Relaxed structures: R-3m MgCN2(01-12) on P21/c HfO2(10-1)

2 cells of MgCN2(01-12) on 1 of HfO2(10-1), with [01-1-1] along [010]; the film is strained by +3.3% and +2.1% in the plane and −1.2% along its normal. The learned potential PET-MAD placed the film on the substrate, for up to three pairs of terminations. DFT then relaxed up to 6 Å on each side of the interface, with the rest of the substrate held and the rest of the film rigid, and the same atoms of each slab alone.

The interface (14 C, 20 Hf, 14 Mg, 28 N and 40 O atoms), relaxed in r2SCAN+rVV10:
116
Lattice="5.1704 0 0 0 6.7011 0 0 0 50.4" pbc="T T F"
O 4.761 5.865 6.652
Hf 4.998 0.942 7.589
O 3.947 2.889 7.56
O 1.231 2.549 7.773
Hf 0.091 4.399 7.968
O 0.968 6.367 8.611
O 3.497 0.722 8.819
Hf 2.743 2.687 9.258
O 3.851 4.677 9.463
O 1.332 4.205 9.8
Hf 2.378 6.146 10.012
O 1.713 1.393 10.54
O 4.292 2.514 10.733
Hf 4.954 4.398 11.377
O 3.93 6.389 11.529
O 1.254 5.922 11.798
Hf 0.209 1.22 11.904
O 0.848 3.136 12.569
O 3.433 4.235 12.731
Hf 2.799 6.173 13.366
O 3.837 1.446 13.506
O 1.334 0.967 13.769
Hf 2.371 2.941 13.909
O 1.737 4.879 14.543
O 4.323 5.977 14.706
Hf 4.956 1.214 15.34
O 3.919 3.188 15.48
O 1.252 2.709 15.743
Hf 0.214 4.683 15.883
O 0.848 6.621 16.518
O 3.433 1.018 16.68
Hf 2.799 2.956 17.315
O 3.837 4.93 17.455
O 1.334 4.452 17.718
Hf 2.371 6.426 17.858
O 1.737 1.662 18.492
O 4.323 2.761 18.655
Hf 4.956 4.698 19.289
O 3.919 6.673 19.429
O 1.252 6.194 19.692
Hf 0.214 1.467 19.832
O 0.848 3.404 20.467
O 3.433 4.503 20.629
Hf 2.779 6.42 21.29
O 3.852 1.689 21.42
O 1.338 1.254 21.673
Hf 2.371 3.232 21.813
O 1.653 5.103 22.376
O 4.171 6.279 22.795
Hf 4.982 1.492 23.23
O 3.907 3.4 23.38
O 1.284 3.003 23.733
Hf 0.191 4.944 23.919
O 1.057 0.136 24.177
O 3.831 1.406 24.928
Hf 2.727 3.236 25.274
O 3.857 5.08 25.316
Hf 2.507 6.69 25.521
O 1.375 4.802 25.777
O 1.643 1.73 26.182
N 3.106 3.378 27.596
N 2.959 6.56 27.722
C 4.246 3.322 28.022
Mg 1.536 4.875 27.957
C 4.146 6.561 28.043
Mg 1.567 1.622 28.099
N 0.146 6.576 28.388
N 0.216 3.258 28.462
N 1.878 1.581 30.211
N 1.869 4.932 30.185
C 3.038 1.565 30.605
Mg 0.456 3.26 30.603
C 3.022 4.919 30.594
Mg 0.455 6.581 30.583
N 4.198 1.549 31.002
N 4.181 4.907 31.005
N 0.775 3.297 32.712
N 0.775 6.648 32.712
Mg 4.493 1.504 33.173
C 1.904 3.175 33.174
Mg 4.493 4.855 33.173
C 1.904 6.526 33.174
N 3.033 3.054 33.635
N 3.033 6.405 33.635
N 4.885 1.622 35.289
N 4.885 4.973 35.289
C 0.844 1.5 35.751
Mg 3.433 3.179 35.75
C 0.844 4.85 35.751
Mg 3.433 6.53 35.75
N 1.972 1.379 36.212
N 1.972 4.73 36.212
N 3.825 3.297 37.866
N 3.825 6.648 37.866
Mg 2.373 1.504 38.327
C 4.954 3.175 38.328
Mg 2.373 4.855 38.327
C 4.954 6.526 38.328
N 0.912 3.054 38.789
N 0.912 6.405 38.789
N 2.667 1.446 40.504
N 2.667 4.796 40.504
C 3.836 1.434 40.87
Mg 1.245 3.105 40.93
C 3.836 4.784 40.87
Mg 1.245 6.456 40.93
N 5 1.424 41.237
N 5 4.774 41.237
N 1.435 3.104 43.171
N 1.435 6.454 43.171
Mg 5.159 1.427 43.366
Mg 5.159 4.778 43.366
C 2.639 3.104 43.474
C 2.639 6.455 43.474
N 3.825 3.106 43.725
N 3.825 6.456 43.725

The strained slab of R-3m MgCN2(01-12) alone (14 C, 14 Mg and 28 N atoms), relaxed in r2SCAN+rVV10:
56
Lattice="5.1704 0 0 0 6.7011 0 0 0 30.24" pbc="T T F"
N 3.083 3.257 7.141
N 3.083 6.608 7.141
C 4.271 3.255 7.4
C 4.27 6.606 7.4
Mg 1.752 1.581 7.525
Mg 1.752 4.931 7.525
N 0.307 3.253 7.694
N 0.307 6.603 7.694
N 1.898 1.584 9.64
N 1.898 4.935 9.64
Mg 0.486 3.251 9.946
Mg 0.486 6.601 9.946
C 3.068 1.571 10
C 3.068 4.922 10
N 4.24 1.558 10.358
N 4.24 4.909 10.358
N 0.807 3.301 12.082
N 0.807 6.651 12.082
Mg 4.524 1.507 12.543
C 1.936 3.179 12.544
Mg 4.524 4.858 12.543
C 1.936 6.529 12.544
N 3.064 3.058 13.004
N 3.064 6.408 13.004
N 4.917 1.625 14.659
N 4.917 4.976 14.659
C 0.875 1.503 15.121
Mg 3.465 3.183 15.12
C 0.875 4.854 15.121
Mg 3.465 6.533 15.12
N 2.004 1.383 15.582
N 2.004 4.733 15.582
N 3.857 3.301 17.236
N 3.857 6.651 17.236
Mg 2.404 1.507 17.697
C 4.986 3.179 17.698
Mg 2.404 4.858 17.697
C 4.986 6.529 17.698
N 0.944 3.058 18.159
N 0.944 6.408 18.159
N 2.699 1.449 19.874
N 2.699 4.8 19.874
C 3.867 1.437 20.24
C 3.867 4.788 20.24
Mg 1.277 3.109 20.299
Mg 1.277 6.459 20.299
N 5.031 1.427 20.607
N 5.031 4.777 20.607
N 1.467 3.107 22.54
N 1.467 6.458 22.54
Mg 0.02 1.431 22.736
Mg 0.02 4.781 22.736
C 2.671 3.107 22.844
C 2.671 6.458 22.844
N 3.857 3.109 23.094
N 3.857 6.46 23.094
